Relaxed structures: P-3m1 AgScSe2(10-10) on R-3m Bi2Te3(0001)

2 cells of AgScSe2(10-10) on 3 of Bi2Te3(0001), with [1-213] along [10-10]; the film is strained by +0.0% and −2.1% in the plane and +1.0% along its normal. The learned potential PET-MAD placed the film on the substrate, for up to three pairs of terminations. DFT then relaxed up to 6 Å on each side of the interface, with the rest of the substrate held and the rest of the film rigid, and the same atoms of each slab alone.

The interface (14 Ag, 18 Bi, 14 Sc, 28 Se and 27 Te atoms), relaxed in r2SCAN+rVV10:
101
Lattice="0 7.6092 0 -6.5898 -3.8046 0 0 0 67.2" pbc="T T F"
Te -6.583 -3.8 6.752
Te -4.386 0.005 6.752
Te -2.189 3.81 6.752
Bi -4.386 -2.531 8.459
Bi -6.583 1.273 8.459
Bi -2.19 1.273 8.459
Te -6.586 -1.264 10.523
Te -2.193 -1.264 10.523
Te -4.39 2.54 10.523
Bi -4.393 0 12.559
Bi 0 0 12.559
Bi -2.197 3.805 12.559
Te -4.393 -2.536 14.278
Te -2.197 1.268 14.278
Te 0 5.073 14.278
Te -2.197 -1.268 17.291
Te -4.393 2.536 17.291
Te 0 2.536 17.291
Bi -4.393 0 19.01
Bi 0 0 19.01
Bi -2.197 3.805 19.01
Te -4.393 -2.536 21.048
Te -2.197 1.268 21.048
Te 0 5.073 21.048
Bi -2.197 -1.268 23.087
Bi -4.393 2.536 23.087
Bi 0 2.536 23.087
Te -4.393 0 24.806
Te 0 0 24.806
Te -2.197 3.805 24.806
Te -4.393 -2.536 27.818
Te -2.197 1.268 27.818
Te 0 5.073 27.818
Bi -2.197 -1.268 29.537
Bi -4.393 2.536 29.537
Bi 0 2.536 29.537
Te -6.565 -3.764 31.563
Te -4.406 -0.006 31.605
Te -2.21 3.759 31.562
Bi -2.213 1.282 33.644
Bi -0.017 5.085 33.577
Bi -4.404 -2.518 33.655
Te -6.569 -1.199 35.253
Te -4.443 2.47 35.312
Te -2.195 -1.267 35.467
Se -5.434 -2.925 37.953
Se -2.095 2.792 37.955
Ag -2.794 5.451 38.295
Ag -6.213 -0.503 39.082
Sc -1.165 0.635 39.109
Sc -4.441 2.558 39.108
Se -3.675 0.059 39.95
Se -0.402 5.787 39.958
Se -3.817 3.646 41.349
Se -0.534 1.725 41.377
Ag -4.543 -1.45 42.182
Ag -1.273 4.276 42.169
Sc -2.983 1.306 42.404
Sc -6.261 3.198 42.4
Se -2.112 -1.012 43.493
Se -5.407 0.89 43.493
Se -5.524 -3.096 44.606
Se -2.23 2.611 44.606
Ag -6.291 -0.627 45.749
Sc -1.347 0.324 45.749
Sc -4.642 2.226 45.749
Ag -2.996 5.079 45.749
Se -3.759 -0.061 46.893
Se -0.464 5.646 46.893
Se -0.582 1.66 48.006
Se -3.877 3.562 48.006
Ag -4.643 -1.579 49.149
Sc -2.995 1.275 49.148
Sc -6.29 3.177 49.148
Ag -1.348 4.128 49.149
Se -2.112 -1.012 50.292
Se -5.407 0.89 50.292
Se -5.524 -3.096 51.405
Se -2.23 2.611 51.405
Ag -6.291 -0.627 52.548
Sc -1.347 0.324 52.548
Sc -4.642 2.226 52.548
Ag -2.996 5.079 52.548
Se -3.759 -0.061 53.692
Se -0.464 5.646 53.692
Se -0.582 1.66 54.805
Se -3.877 3.562 54.805
Sc -3.001 1.275 55.936
Sc -6.295 3.177 55.936
Ag -4.705 -1.67 55.995
Ag -1.41 4.037 55.995
Se -2.155 -1.065 56.964
Se -5.45 0.837 56.964
Se -5.594 -3.219 58.328
Se -2.299 2.488 58.328
Ag -6.318 -0.667 59.225
Ag -3.023 5.04 59.225
Sc -1.528 0.019 59.255
Sc -4.823 1.921 59.255
Se -3.837 -0.178 60.487
Se -0.542 5.529 60.487

The strained slab of P-3m1 AgScSe2(10-10) alone (14 Ag, 14 Sc and 28 Se atoms), relaxed in r2SCAN+rVV10:
56
Lattice="0 7.6092 0 -6.5898 -3.8046 0 0 0 35.84" pbc="T T F"
Se -5.437 -2.955 6.623
Se -2.141 2.754 6.626
Ag -6.233 -0.531 7.789
Sc -1.156 0.655 7.836
Sc -4.45 2.557 7.836
Ag -2.94 5.177 7.788
Se -3.682 0.083 8.752
Se -0.387 5.79 8.753
Se -0.522 1.747 10.116
Se -3.817 3.65 10.116
Ag -4.561 -1.449 11.018
Ag -1.266 4.258 11.016
Sc -2.969 1.314 11.153
Sc -6.263 3.216 11.152
Se -2.095 -0.983 12.267
Se -5.39 0.919 12.267
Se -5.508 -3.067 13.38
Se -2.213 2.64 13.38
Ag -6.274 -0.598 14.522
Sc -1.331 0.353 14.522
Sc -4.626 2.256 14.522
Ag -2.979 5.109 14.522
Se -3.742 -0.032 15.666
Se -0.447 5.675 15.666
Se -0.566 1.689 16.779
Se -3.86 3.591 16.779
Ag -4.627 -1.549 17.922
Sc -2.978 1.304 17.922
Sc -6.273 3.207 17.922
Ag -1.332 4.157 17.922
Se -2.095 -0.983 19.066
Se -5.39 0.919 19.066
Se -5.508 -3.067 20.178
Se -2.213 2.64 20.178
Ag -6.274 -0.598 21.321
Sc -1.331 0.353 21.321
Sc -4.626 2.256 21.321
Ag -2.979 5.109 21.321
Se -3.742 -0.032 22.465
Se -0.447 5.675 22.465
Se -0.566 1.689 23.578
Se -3.86 3.591 23.578
Sc -2.984 1.304 24.709
Sc -6.279 3.206 24.709
Ag -4.689 -1.64 24.768
Ag -1.394 4.066 24.768
Se -2.138 -1.036 25.737
Se -5.433 0.866 25.737
Se -5.577 -3.19 27.101
Se -2.282 2.517 27.101
Ag -6.301 -0.638 27.998
Sc -1.512 0.048 28.028
Sc -4.806 1.95 28.028
Ag -3.006 5.069 27.998
Se -3.821 -0.149 29.261
Se -0.526 5.558 29.261
